Relaxed surfaces of FeCo2B (Pnma)

Miller indices refer to the conventional cell with roughly a = 5.2 Å, b = 6.6 Å, c = 4.4 Å. A slab's termination, or an adsorbate's site, needn't be the most stable one. Unless it was free, the lattice is the bulk crystal's, which may come from another functional.

A (110) slab (12 B, 24 Co and 12 Fe atoms, net moment 59.7 μB), relaxed in RPBE:
48
Lattice="4.461 0 0 0 8.487 0 0 0 25.5257" pbc="T T F"
B 2.647 1.554 7.214
Co 3.835 8.423 7.243
Co 2.855 3.535 7.617
Fe 2.755 6.126 7.552
Fe 0.637 2.109 7.657
Co 0.637 4.662 7.72
B 0.465 6.648 7.812
Co 1.601 8.343 8.068
Co 2.938 1.574 9.212
B 4.105 3.269 9.179
Fe 3.937 7.798 9.536
Co 3.739 5.264 9.611
Fe 1.631 3.743 9.739
Co 1.514 6.306 9.679
B 1.898 8.278 10.103
Co 0.695 1.486 10.196
Co 3.785 3.243 11.217
B 2.557 4.924 11.259
Co 2.889 6.911 11.638
Fe 2.794 0.985 11.667
Fe 0.556 5.392 11.811
Co 0.664 7.948 11.774
B 0.356 1.443 12.214
Co 1.552 3.142 12.246
Co 2.909 4.906 13.28
B 4.105 6.605 13.311
Fe 3.905 2.656 13.715
Co 3.797 0.099 13.751
Co 1.572 1.136 13.887
Fe 1.667 7.062 13.858
B 1.904 3.124 14.266
Co 0.676 4.805 14.309
Co 3.766 6.562 15.33
B 2.563 8.257 15.422
Co 2.947 1.742 15.847
Fe 2.83 4.305 15.787
Co 0.722 2.784 15.915
Fe 0.524 0.25 15.989
B 0.356 4.778 16.347
Co 1.523 6.474 16.313
Co 2.86 8.191 17.457
B 3.996 1.399 17.714
Co 3.824 3.386 17.806
Co 1.606 4.513 17.909
Fe 3.824 5.939 17.869
Fe 1.706 1.922 17.973
B 1.814 6.494 18.311
Co 0.626 8.112 18.283

A (110) slab with C added as an adsorbate (24 B, 1 C, 48 Co and 24 Fe atoms, net moment 117.8 μB), relaxed in RPBE with the first 48 atoms held:
97
Lattice="-8.922 0 0 -4.461 -8.487 0 0 0 25.5257" pbc="T T F"
B -10.736 -6.933 5.964
B -6.275 -6.933 5.964
Co -5.087 -0.064 5.993
Co -0.626 -0.064 5.993
Fe -6.167 -2.361 6.302
Fe -1.706 -2.361 6.302
Fe -8.285 -6.378 6.407
Fe -3.824 -6.378 6.407
Co -10.528 -4.952 6.367
Co -6.067 -4.952 6.367
Co -8.285 -3.825 6.47
Co -3.824 -3.825 6.47
B -8.457 -1.839 6.562
B -3.996 -1.839 6.562
Co -7.321 -0.144 6.818
Co -2.86 -0.144 6.818
B -9.278 -5.218 7.929
B -4.817 -5.218 7.929
Co -10.445 -6.913 7.962
Co -5.984 -6.913 7.962
Fe -4.985 -0.689 8.286
Fe -0.524 -0.689 8.286
Co -9.644 -3.223 8.361
Co -5.183 -3.223 8.361
Co -7.408 -2.181 8.429
Co -2.947 -2.181 8.429
Fe -7.291 -4.744 8.489
Fe -2.83 -4.744 8.489
Co -8.227 -7.001 8.946
Co -3.766 -7.001 8.946
B -7.024 -0.209 8.853
B -2.563 -0.209 8.853
Co -9.598 -5.244 9.967
Co -5.137 -5.244 9.967
B -6.365 -3.563 10.009
B -1.904 -3.563 10.009
Fe -10.589 -7.502 10.417
Fe -6.128 -7.502 10.417
Co -6.033 -1.576 10.388
Co -1.572 -1.576 10.388
Co -8.258 -0.539 10.524
Co -3.797 -0.539 10.524
Fe -8.366 -3.095 10.561
Fe -3.905 -3.095 10.561
B -8.566 -7.044 10.964
B -4.105 -7.044 10.964
Co -7.37 -5.345 10.996
Co -2.909 -5.345 10.996
Co -10.486 -3.578 12.036
Co -6.019 -3.575 12.025
B -9.283 -1.882 12.066
B -4.818 -1.881 12.065
Co -9.584 -8.385 12.503
Co -5.123 -8.383 12.495
Fe -9.486 -5.827 12.462
Fe -5.018 -5.821 12.459
Co -7.355 -7.353 12.637
Co -11.807 -7.342 12.633
Fe -7.252 -1.417 12.602
Fe -2.797 -1.432 12.633
B -11.48 -5.354 13.025
B -7.028 -5.361 13.012
Co -8.257 -3.68 13.043
Co -3.795 -3.678 13.066
Co -9.621 -1.916 14.087
Co -5.135 -1.914 14.087
B -6.349 -0.227 14.169
B -1.896 -0.211 14.155
Fe -6.093 -4.179 14.51
Co -10.442 -6.735 14.603
Co -5.984 -6.722 14.586
Fe -10.599 -4.16 14.582
Fe -12.845 -8.229 14.72
Co -8.216 -5.694 14.66
Co -3.755 -5.693 14.66
Fe -8.397 -8.231 14.751
Co -7.375 -2.026 15.023
B -8.584 -3.7 15.061
B -4.118 -3.692 15.119
Co -2.922 -1.988 15.111
Co -6.087 -0.288 16.194
Co -1.564 -0.236 16.159
B -4.898 -7.053 16.414
B -9.395 -7.105 16.472
Co -9.595 -5.1 16.556
Co -5.14 -5.1 16.554
Co -7.35 -4.014 16.627
Fe -5.257 -2.6 16.623
Fe -9.389 -2.533 16.615
Fe -7.25 -6.58 16.717
Fe -11.684 -6.525 16.716
Co -2.945 -3.875 16.77
Co -8.302 -0.328 17.036
B -7.222 -2.013 17.052
Co -3.859 -0.407 17.056
B -2.257 -1.828 17.23
C -3.68 -2.27 17.536

A (110) slab with CH3 added as an adsorbate (24 B, 1 C, 48 Co, 24 Fe and 3 H atoms, net moment 119 μB), relaxed in RPBE with the first 48 atoms held:
100
Lattice="-8.922 0 0 -4.461 -8.487 0 0 0 25.5257" pbc="T T F"
B -10.736 -6.933 5.964
B -6.275 -6.933 5.964
Co -5.087 -0.064 5.993
Co -0.626 -0.064 5.993
Fe -6.167 -2.361 6.302
Fe -1.706 -2.361 6.302
Fe -8.285 -6.378 6.407
Fe -3.824 -6.378 6.407
Co -10.528 -4.952 6.367
Co -6.067 -4.952 6.367
Co -8.285 -3.825 6.47
Co -3.824 -3.825 6.47
B -8.457 -1.839 6.562
B -3.996 -1.839 6.562
Co -7.321 -0.144 6.818
Co -2.86 -0.144 6.818
B -9.278 -5.218 7.929
B -4.817 -5.218 7.929
Co -10.445 -6.913 7.962
Co -5.984 -6.913 7.962
Fe -4.985 -0.689 8.286
Fe -0.524 -0.689 8.286
Co -9.644 -3.223 8.361
Co -5.183 -3.223 8.361
Co -7.408 -2.181 8.429
Co -2.947 -2.181 8.429
Fe -7.291 -4.744 8.489
Fe -2.83 -4.744 8.489
Co -8.227 -7.001 8.946
Co -3.766 -7.001 8.946
B -7.024 -0.209 8.853
B -2.563 -0.209 8.853
Co -9.598 -5.244 9.967
Co -5.137 -5.244 9.967
B -6.365 -3.563 10.009
B -1.904 -3.563 10.009
Fe -10.589 -7.502 10.417
Fe -6.128 -7.502 10.417
Co -6.033 -1.576 10.388
Co -1.572 -1.576 10.388
Co -8.258 -0.539 10.524
Co -3.797 -0.539 10.524
Fe -8.366 -3.095 10.561
Fe -3.905 -3.095 10.561
B -8.566 -7.044 10.964
B -4.105 -7.044 10.964
Co -7.37 -5.345 10.996
Co -2.909 -5.345 10.996
Co -10.481 -3.578 12.031
Co -6.02 -3.577 12.025
B -9.279 -1.884 12.067
B -4.82 -1.883 12.061
Co -9.582 -8.386 12.506
Co -5.128 -8.391 12.496
Fe -9.482 -5.828 12.461
Fe -5.02 -5.828 12.457
Co -7.354 -7.355 12.635
Co -11.807 -7.349 12.627
Fe -7.249 -1.423 12.603
Fe -2.809 -1.438 12.647
B -11.481 -5.36 13.014
B -7.028 -5.363 13.012
Co -8.253 -3.677 13.056
Co -3.794 -3.687 13.057
Co -9.646 -1.925 14.09
Co -5.13 -1.918 14.086
B -6.352 -0.233 14.165
B -1.904 -0.221 14.16
Fe -10.573 -4.174 14.541
Fe -6.091 -4.187 14.517
Co -10.44 -6.748 14.594
Co -5.978 -6.736 14.581
Fe -12.847 -8.225 14.716
Co -8.205 -5.711 14.66
Co -3.742 -5.704 14.66
Fe -8.389 -8.255 14.755
Co -7.394 -2.017 15.035
B -8.572 -3.719 15.081
B -4.099 -3.701 15.102
Co -2.944 -1.999 15.212
Co -6.067 -0.299 16.201
Co -1.565 -0.269 16.163
B -9.365 -7.09 16.437
B -4.905 -7.063 16.448
Co -5.094 -5.085 16.544
Fe -5.231 -2.577 16.544
Co -9.562 -5.105 16.551
Co -7.333 -3.994 16.642
Fe -9.509 -2.54 16.593
Fe -11.67 -6.561 16.72
Fe -7.197 -6.558 16.721
Co -2.836 -3.993 16.658
Co -8.296 -0.349 17.009
B -7.221 -2.018 17.06
Co -3.846 -0.323 17.088
B -2.519 -1.928 17.276
C -2.996 -1.603 18.814
H -3.671 -0.708 18.994
H -3.533 -2.443 19.278
H -2.103 -1.368 19.411

A (110) slab with CH3 added as an adsorbate (24 B, 1 C, 48 Co, 24 Fe and 3 H atoms, net moment 118.9 μB), relaxed in RPBE with the first 48 atoms held:
100
Lattice="-8.922 0 0 -4.461 -8.487 0 0 0 25.5257" pbc="T T F"
B -10.736 -6.933 5.964
B -6.275 -6.933 5.964
Co -5.087 -0.064 5.993
Co -0.626 -0.064 5.993
Fe -6.167 -2.361 6.302
Fe -1.706 -2.361 6.302
Fe -8.285 -6.378 6.407
Fe -3.824 -6.378 6.407
Co -10.528 -4.952 6.367
Co -6.067 -4.952 6.367
Co -8.285 -3.825 6.47
Co -3.824 -3.825 6.47
B -8.457 -1.839 6.562
B -3.996 -1.839 6.562
Co -7.321 -0.144 6.818
Co -2.86 -0.144 6.818
B -9.278 -5.218 7.929
B -4.817 -5.218 7.929
Co -10.445 -6.913 7.962
Co -5.984 -6.913 7.962
Fe -4.985 -0.689 8.286
Fe -0.524 -0.689 8.286
Co -9.644 -3.223 8.361
Co -5.183 -3.223 8.361
Co -7.408 -2.181 8.429
Co -2.947 -2.181 8.429
Fe -7.291 -4.744 8.489
Fe -2.83 -4.744 8.489
Co -8.227 -7.001 8.946
Co -3.766 -7.001 8.946
B -7.024 -0.209 8.853
B -2.563 -0.209 8.853
Co -9.598 -5.244 9.967
Co -5.137 -5.244 9.967
B -6.365 -3.563 10.009
B -1.904 -3.563 10.009
Fe -10.589 -7.502 10.417
Fe -6.128 -7.502 10.417
Co -6.033 -1.576 10.388
Co -1.572 -1.576 10.388
Co -8.258 -0.539 10.524
Co -3.797 -0.539 10.524
Fe -8.366 -3.095 10.561
Fe -3.905 -3.095 10.561
B -8.566 -7.044 10.964
B -4.105 -7.044 10.964
Co -7.37 -5.345 10.996
Co -2.909 -5.345 10.996
Co -10.476 -3.579 12.031
Co -6.016 -3.582 12.036
B -9.275 -1.882 12.056
B -4.821 -1.885 12.063
Co -9.585 -8.388 12.502
Co -5.124 -8.387 12.494
Fe -9.487 -5.827 12.457
Fe -5.012 -5.827 12.467
Co -11.812 -7.351 12.63
Co -7.351 -7.349 12.628
Fe -7.254 -1.428 12.613
Fe -2.799 -1.424 12.605
B -11.493 -5.368 13.029
B -7.013 -5.359 13.018
Co -8.249 -3.682 13.068
Co -3.786 -3.685 13.068
Co -9.609 -1.914 14.075
Co -5.151 -1.925 14.085
B -6.354 -0.228 14.17
B -1.896 -0.221 14.156
Fe -10.542 -4.173 14.531
Co -10.442 -6.736 14.581
Co -5.985 -6.729 14.583
Fe -6.115 -4.171 14.565
Fe -12.853 -8.242 14.714
Fe -8.389 -8.227 14.734
Co -8.214 -5.709 14.652
Co -3.756 -5.695 14.701
B -8.533 -3.714 15.124
B -4.118 -3.709 15.109
Co -7.393 -2.013 15.088
Co -2.926 -2.008 15.051
Co -6.049 -0.265 16.201
Co -1.588 -0.272 16.186
B -9.359 -7.058 16.426
B -4.864 -7.053 16.364
Co -9.568 -5.075 16.54
Co -5.1 -5.077 16.624
Fe -9.585 -2.532 16.593
Fe -5.036 -2.472 16.617
Fe -11.638 -6.548 16.718
Fe -7.212 -6.532 16.736
Co -2.847 -3.946 16.658
Co -7.304 -3.918 16.756
Co -8.289 -0.346 17.017
Co -3.813 -0.324 17.034
B -2.666 -1.963 17.061
B -7.068 -1.931 17.062
C -6.478 -5.137 18.325
H -5.432 -5.059 18.703
H -6.901 -6.058 18.792
H -7.024 -4.29 18.796

A (110) slab (24 B, 48 Co and 24 Fe atoms, net moment 119 μB), relaxed in RPBE with the first 48 atoms held:
96
Lattice="-8.922 0 0 -4.461 -8.487 0 0 0 25.5257" pbc="T T F"
B -10.736 -6.933 5.964
B -6.275 -6.933 5.964
Co -5.087 -0.064 5.993
Co -0.626 -0.064 5.993
Fe -6.167 -2.361 6.302
Fe -1.706 -2.361 6.302
Fe -8.285 -6.378 6.407
Fe -3.824 -6.378 6.407
Co -10.528 -4.952 6.367
Co -6.067 -4.952 6.367
Co -8.285 -3.825 6.47
Co -3.824 -3.825 6.47
B -8.457 -1.839 6.562
B -3.996 -1.839 6.562
Co -7.321 -0.144 6.818
Co -2.86 -0.144 6.818
B -9.278 -5.218 7.929
B -4.817 -5.218 7.929
Co -10.445 -6.913 7.962
Co -5.984 -6.913 7.962
Fe -4.985 -0.689 8.286
Fe -0.524 -0.689 8.286
Co -9.644 -3.223 8.361
Co -5.183 -3.223 8.361
Co -7.408 -2.181 8.429
Co -2.947 -2.181 8.429
Fe -7.291 -4.744 8.489
Fe -2.83 -4.744 8.489
Co -8.227 -7.001 8.946
Co -3.766 -7.001 8.946
B -7.024 -0.209 8.853
B -2.563 -0.209 8.853
Co -9.598 -5.244 9.967
Co -5.137 -5.244 9.967
B -6.365 -3.563 10.009
B -1.904 -3.563 10.009
Fe -10.589 -7.502 10.417
Fe -6.128 -7.502 10.417
Co -6.033 -1.576 10.388
Co -1.572 -1.576 10.388
Co -8.258 -0.539 10.524
Co -3.797 -0.539 10.524
Fe -8.366 -3.095 10.561
Fe -3.905 -3.095 10.561
B -8.566 -7.044 10.964
B -4.105 -7.044 10.964
Co -7.37 -5.345 10.996
Co -2.909 -5.345 10.996
Co -10.474 -3.58 12.03
Co -6.013 -3.58 12.029
B -9.278 -1.882 12.061
B -4.817 -1.882 12.06
Co -9.585 -8.387 12.502
Co -5.124 -8.387 12.502
Fe -9.478 -5.831 12.465
Fe -5.017 -5.831 12.464
Co -11.809 -7.349 12.637
Co -7.349 -7.35 12.637
Fe -7.256 -1.423 12.608
Fe -2.795 -1.424 12.608
B -11.478 -5.361 13.016
B -7.018 -5.362 13.016
Co -8.246 -3.681 13.059
Co -3.786 -3.682 13.057
Co -9.617 -1.923 14.08
Co -5.154 -1.923 14.078
B -6.358 -0.229 14.173
B -1.897 -0.229 14.172
Fe -10.552 -4.182 14.536
Fe -6.091 -4.18 14.535
Co -10.436 -6.744 14.599
Co -5.975 -6.745 14.598
Fe -12.857 -8.235 14.74
Fe -8.397 -8.235 14.742
Co -8.199 -5.7 14.665
Co -3.739 -5.702 14.664
B -8.566 -3.705 15.096
B -4.104 -3.708 15.096
Co -7.397 -2.012 15.062
Co -2.937 -2.013 15.063
Co -6.064 -0.293 16.209
Co -1.6 -0.295 16.206
B -9.39 -7.088 16.468
B -4.927 -7.087 16.465
Co -9.559 -5.102 16.556
Co -5.098 -5.1 16.555
Fe -9.556 -2.549 16.62
Fe -5.103 -2.548 16.614
Fe -11.677 -6.563 16.723
Fe -7.218 -6.566 16.723
Co -7.316 -3.974 16.657
Co -2.855 -3.973 16.658
Co -8.298 -0.373 17.035
Co -3.835 -0.378 17.033
B -7.111 -1.992 17.061
B -2.642 -1.992 17.06

A (110) slab with H added as an adsorbate (24 B, 48 Co, 24 Fe and 1 H atoms, net moment 119 μB), relaxed in RPBE with the first 48 atoms held:
97
Lattice="-8.922 0 0 -4.461 -8.487 0 0 0 25.5257" pbc="T T F"
B -10.736 -6.933 5.964
B -6.275 -6.933 5.964
Co -5.087 -0.064 5.993
Co -0.626 -0.064 5.993
Fe -6.167 -2.361 6.302
Fe -1.706 -2.361 6.302
Fe -8.285 -6.378 6.407
Fe -3.824 -6.378 6.407
Co -10.528 -4.952 6.367
Co -6.067 -4.952 6.367
Co -8.285 -3.825 6.47
Co -3.824 -3.825 6.47
B -8.457 -1.839 6.562
B -3.996 -1.839 6.562
Co -7.321 -0.144 6.818
Co -2.86 -0.144 6.818
B -9.278 -5.218 7.929
B -4.817 -5.218 7.929
Co -10.445 -6.913 7.962
Co -5.984 -6.913 7.962
Fe -4.985 -0.689 8.286
Fe -0.524 -0.689 8.286
Co -9.644 -3.223 8.361
Co -5.183 -3.223 8.361
Co -7.408 -2.181 8.429
Co -2.947 -2.181 8.429
Fe -7.291 -4.744 8.489
Fe -2.83 -4.744 8.489
Co -8.227 -7.001 8.946
Co -3.766 -7.001 8.946
B -7.024 -0.209 8.853
B -2.563 -0.209 8.853
Co -9.598 -5.244 9.967
Co -5.137 -5.244 9.967
B -6.365 -3.563 10.009
B -1.904 -3.563 10.009
Fe -10.589 -7.502 10.417
Fe -6.128 -7.502 10.417
Co -6.033 -1.576 10.388
Co -1.572 -1.576 10.388
Co -8.258 -0.539 10.524
Co -3.797 -0.539 10.524
Fe -8.366 -3.095 10.561
Fe -3.905 -3.095 10.561
B -8.566 -7.044 10.964
B -4.105 -7.044 10.964
Co -7.37 -5.345 10.996
Co -2.909 -5.345 10.996
Co -10.475 -3.58 12.031
Co -6.014 -3.582 12.03
B -9.276 -1.882 12.057
B -4.82 -1.885 12.065
Co -9.586 -8.388 12.502
Co -5.124 -8.387 12.499
Fe -9.481 -5.831 12.463
Fe -5.013 -5.83 12.466
Co -7.35 -7.351 12.631
Co -11.811 -7.35 12.635
Fe -7.254 -1.427 12.61
Fe -2.798 -1.425 12.607
B -11.486 -5.364 13.02
B -7.017 -5.363 13.016
Co -8.247 -3.682 13.063
Co -3.787 -3.683 13.065
Co -9.617 -1.921 14.074
Co -5.153 -1.921 14.086
B -6.358 -0.229 14.171
B -1.897 -0.227 14.163
Fe -10.549 -4.178 14.535
Fe -6.103 -4.172 14.538
Co -10.438 -6.74 14.59
Co -5.979 -6.738 14.586
Fe -12.858 -8.237 14.73
Fe -8.391 -8.231 14.739
Co -8.202 -5.704 14.663
Co -3.746 -5.701 14.683
B -8.555 -3.707 15.105
B -4.114 -3.708 15.104
Co -7.402 -2.008 15.072
Co -2.933 -2.013 15.059
Co -6.057 -0.281 16.204
Co -1.599 -0.284 16.196
B -9.37 -7.073 16.443
B -4.907 -7.074 16.424
Co -9.563 -5.088 16.55
Co -5.093 -5.094 16.582
Fe -9.564 -2.538 16.609
Fe -5.07 -2.521 16.635
Fe -11.663 -6.557 16.723
Co -2.853 -3.962 16.658
Co -7.309 -3.94 16.699
Fe -7.22 -6.551 16.75
Co -8.295 -0.358 17.031
Co -3.826 -0.352 17.034
B -7.093 -1.96 17.061
B -2.656 -1.98 17.06
H -6.481 -5.094 17.637

A (110) slab with H added as an adsorbate (24 B, 48 Co, 24 Fe and 1 H atoms, net moment 118.2 μB), relaxed in RPBE with the first 48 atoms held:
97
Lattice="-8.922 0 0 -4.461 -8.487 0 0 0 25.5257" pbc="T T F"
B -10.736 -6.933 5.964
B -6.275 -6.933 5.964
Co -5.087 -0.064 5.993
Co -0.626 -0.064 5.993
Fe -6.167 -2.361 6.302
Fe -1.706 -2.361 6.302
Fe -8.285 -6.378 6.407
Fe -3.824 -6.378 6.407
Co -10.528 -4.952 6.367
Co -6.067 -4.952 6.367
Co -8.285 -3.825 6.47
Co -3.824 -3.825 6.47
B -8.457 -1.839 6.562
B -3.996 -1.839 6.562
Co -7.321 -0.144 6.818
Co -2.86 -0.144 6.818
B -9.278 -5.218 7.929
B -4.817 -5.218 7.929
Co -10.445 -6.913 7.962
Co -5.984 -6.913 7.962
Fe -4.985 -0.689 8.286
Fe -0.524 -0.689 8.286
Co -9.644 -3.223 8.361
Co -5.183 -3.223 8.361
Co -7.408 -2.181 8.429
Co -2.947 -2.181 8.429
Fe -7.291 -4.744 8.489
Fe -2.83 -4.744 8.489
Co -8.227 -7.001 8.946
Co -3.766 -7.001 8.946
B -7.024 -0.209 8.853
B -2.563 -0.209 8.853
Co -9.598 -5.244 9.967
Co -5.137 -5.244 9.967
B -6.365 -3.563 10.009
B -1.904 -3.563 10.009
Fe -10.589 -7.502 10.417
Fe -6.128 -7.502 10.417
Co -6.033 -1.576 10.388
Co -1.572 -1.576 10.388
Co -8.258 -0.539 10.524
Co -3.797 -0.539 10.524
Fe -8.366 -3.095 10.561
Fe -3.905 -3.095 10.561
B -8.566 -7.044 10.964
B -4.105 -7.044 10.964
Co -7.37 -5.345 10.996
Co -2.909 -5.345 10.996
Co -10.473 -3.581 12.031
Co -6.012 -3.578 12.03
B -9.278 -1.882 12.059
B -4.816 -1.881 12.059
Co -9.584 -8.388 12.504
Co -5.125 -8.386 12.502
Fe -9.477 -5.835 12.467
Fe -5.023 -5.833 12.458
Co -11.809 -7.35 12.634
Co -7.349 -7.35 12.642
Fe -7.256 -1.422 12.608
Fe -2.796 -1.424 12.61
B -11.471 -5.359 13.01
B -7.016 -5.358 13.016
Co -8.244 -3.682 13.056
Co -3.786 -3.68 13.059
Co -9.618 -1.924 14.075
Co -5.154 -1.927 14.079
B -6.358 -0.231 14.172
B -1.903 -0.231 14.172
Fe -10.561 -4.181 14.54
Fe -6.069 -4.196 14.542
Co -10.446 -6.747 14.611
Co -5.976 -6.744 14.607
Co -3.749 -5.711 14.626
Fe -12.856 -8.238 14.739
Fe -8.405 -8.238 14.747
Co -8.202 -5.701 14.654
B -8.573 -3.713 15.088
B -4.078 -3.724 15.112
Co -7.396 -2.024 15.054
Co -2.938 -2.023 15.066
Co -6.084 -0.294 16.21
Co -1.611 -0.305 16.202
B -9.424 -7.098 16.487
B -4.95 -7.12 16.454
Co -9.555 -5.109 16.547
Co -5.07 -5.139 16.586
Co -7.31 -3.994 16.64
Fe -9.537 -2.554 16.611
Fe -5.137 -2.559 16.596
Fe -7.238 -6.579 16.718
Fe -11.71 -6.547 16.733
Co -2.848 -3.943 16.703
Co -8.308 -0.381 17.032
Co -3.85 -0.387 17.031
B -7.144 -2.007 17.056
B -2.62 -1.976 17.062
H -3.627 -5.122 17.613

A (110) slab with H added as an adsorbate (24 B, 48 Co, 24 Fe and 1 H atoms, net moment 119 μB), relaxed in RPBE with the first 48 atoms held:
97
Lattice="-8.922 0 0 -4.461 -8.487 0 0 0 25.5257" pbc="T T F"
B -10.736 -6.933 5.964
B -6.275 -6.933 5.964
Co -5.087 -0.064 5.993
Co -0.626 -0.064 5.993
Fe -6.167 -2.361 6.302
Fe -1.706 -2.361 6.302
Fe -8.285 -6.378 6.407
Fe -3.824 -6.378 6.407
Co -10.528 -4.952 6.367
Co -6.067 -4.952 6.367
Co -8.285 -3.825 6.47
Co -3.824 -3.825 6.47
B -8.457 -1.839 6.562
B -3.996 -1.839 6.562
Co -7.321 -0.144 6.818
Co -2.86 -0.144 6.818
B -9.278 -5.218 7.929
B -4.817 -5.218 7.929
Co -10.445 -6.913 7.962
Co -5.984 -6.913 7.962
Fe -4.985 -0.689 8.286
Fe -0.524 -0.689 8.286
Co -9.644 -3.223 8.361
Co -5.183 -3.223 8.361
Co -7.408 -2.181 8.429
Co -2.947 -2.181 8.429
Fe -7.291 -4.744 8.489
Fe -2.83 -4.744 8.489
Co -8.227 -7.001 8.946
Co -3.766 -7.001 8.946
B -7.024 -0.209 8.853
B -2.563 -0.209 8.853
Co -9.598 -5.244 9.967
Co -5.137 -5.244 9.967
B -6.365 -3.563 10.009
B -1.904 -3.563 10.009
Fe -10.589 -7.502 10.417
Fe -6.128 -7.502 10.417
Co -6.033 -1.576 10.388
Co -1.572 -1.576 10.388
Co -8.258 -0.539 10.524
Co -3.797 -0.539 10.524
Fe -8.366 -3.095 10.561
Fe -3.905 -3.095 10.561
B -8.566 -7.044 10.964
B -4.105 -7.044 10.964
Co -7.37 -5.345 10.996
Co -2.909 -5.345 10.996
Co -10.477 -3.582 12.029
Co -6.015 -3.58 12.032
B -9.282 -1.887 12.07
B -4.816 -1.882 12.059
Co -9.584 -8.386 12.499
Co -5.124 -8.391 12.501
Fe -9.476 -5.829 12.464
Fe -5.016 -5.83 12.465
Co -11.81 -7.35 12.635
Co -7.348 -7.346 12.636
Fe -7.258 -1.424 12.608
Fe -2.793 -1.424 12.606
B -11.484 -5.363 13.012
B -7.018 -5.359 13.017
Co -8.25 -3.678 13.065
Co -3.788 -3.68 13.065
Co -9.614 -1.921 14.099
Co -5.163 -1.922 14.076
B -6.358 -0.224 14.165
B -1.896 -0.227 14.168
Fe -10.559 -4.177 14.528
Fe -6.089 -4.178 14.541
Co -10.437 -6.736 14.592
Co -5.973 -6.741 14.593
Fe -12.856 -8.234 14.735
Fe -8.397 -8.235 14.73
Co -8.203 -5.702 14.668
Co -3.736 -5.702 14.668
B -8.567 -3.71 15.11
B -4.095 -3.708 15.111
Co -7.4 -2.011 15.073
Co -2.941 -2.011 15.053
Co -6.058 -0.285 16.198
Co -1.599 -0.293 16.2
B -9.372 -7.068 16.437
B -4.919 -7.083 16.45
Co -9.545 -5.099 16.568
Co -5.081 -5.094 16.561
Fe -5.07 -2.532 16.624
Fe -11.679 -6.569 16.727
Fe -7.199 -6.547 16.715
Co -7.289 -3.958 16.661
Co -2.834 -3.941 16.699
Fe -9.568 -2.559 16.667
B -2.677 -1.944 17.046
Co -8.295 -0.377 17.027
Co -3.841 -0.331 17.038
B -7.079 -1.974 17.063
H -10.282 -4.031 17.631

A (110) slab with S added as an adsorbate (24 B, 48 Co, 24 Fe and 1 S atoms, net moment 118 μB), relaxed in RPBE with the first 48 atoms held:
97
Lattice="-8.922 0 0 -4.461 -8.487 0 0 0 25.5257" pbc="T T F"
B -10.736 -6.933 5.964
B -6.275 -6.933 5.964
Co -5.087 -0.064 5.993
Co -0.626 -0.064 5.993
Fe -6.167 -2.361 6.302
Fe -1.706 -2.361 6.302
Fe -8.285 -6.378 6.407
Fe -3.824 -6.378 6.407
Co -10.528 -4.952 6.367
Co -6.067 -4.952 6.367
Co -8.285 -3.825 6.47
Co -3.824 -3.825 6.47
B -8.457 -1.839 6.562
B -3.996 -1.839 6.562
Co -7.321 -0.144 6.818
Co -2.86 -0.144 6.818
B -9.278 -5.218 7.929
B -4.817 -5.218 7.929
Co -10.445 -6.913 7.962
Co -5.984 -6.913 7.962
Fe -4.985 -0.689 8.286
Fe -0.524 -0.689 8.286
Co -9.644 -3.223 8.361
Co -5.183 -3.223 8.361
Co -7.408 -2.181 8.429
Co -2.947 -2.181 8.429
Fe -7.291 -4.744 8.489
Fe -2.83 -4.744 8.489
Co -8.227 -7.001 8.946
Co -3.766 -7.001 8.946
B -7.024 -0.209 8.853
B -2.563 -0.209 8.853
Co -9.598 -5.244 9.967
Co -5.137 -5.244 9.967
B -6.365 -3.563 10.009
B -1.904 -3.563 10.009
Fe -10.589 -7.502 10.417
Fe -6.128 -7.502 10.417
Co -6.033 -1.576 10.388
Co -1.572 -1.576 10.388
Co -8.258 -0.539 10.524
Co -3.797 -0.539 10.524
Fe -8.366 -3.095 10.561
Fe -3.905 -3.095 10.561
B -8.566 -7.044 10.964
B -4.105 -7.044 10.964
Co -7.37 -5.345 10.996
Co -2.909 -5.345 10.996
Co -10.477 -3.58 12.035
Co -6.016 -3.583 12.037
B -9.277 -1.885 12.056
B -4.824 -1.887 12.065
Co -9.586 -8.391 12.501
Co -5.126 -8.391 12.488
Fe -9.484 -5.828 12.459
Fe -5.016 -5.83 12.468
Co -11.811 -7.348 12.632
Co -7.353 -7.349 12.629
Fe -7.255 -1.426 12.606
Fe -2.805 -1.427 12.607
B -11.485 -5.365 13.027
B -7.019 -5.361 13.017
Co -8.249 -3.683 13.07
Co -3.786 -3.686 13.071
Co -9.624 -1.922 14.072
Co -5.152 -1.927 14.089
B -1.899 -0.219 14.149
B -6.356 -0.229 14.164
Fe -10.541 -4.186 14.548
Co -10.435 -6.739 14.583
Co -5.992 -6.727 14.585
Fe -6.121 -4.171 14.565
Fe -12.86 -8.246 14.701
Fe -8.385 -8.232 14.736
Co -8.214 -5.71 14.665
Co -3.753 -5.711 14.688
B -8.536 -3.71 15.121
B -4.118 -3.727 15.111
Co -7.4 -2.003 15.058
Co -2.938 -2.017 15.057
Co -6.053 -0.276 16.195
Co -1.592 -0.284 16.175
B -4.849 -7.049 16.335
B -9.357 -7.073 16.42
Co -9.557 -5.084 16.564
Co -5.098 -5.098 16.627
Fe -9.58 -2.532 16.599
Fe -5.053 -2.5 16.639
Fe -11.628 -6.55 16.714
Co -2.847 -3.951 16.665
Fe -7.222 -6.596 16.762
Co -7.326 -3.852 16.758
Co -3.82 -0.354 17.039
Co -8.299 -0.327 17.011
B -2.659 -1.973 17.063
B -7.099 -1.919 17.051
S -6.544 -5.131 18.308
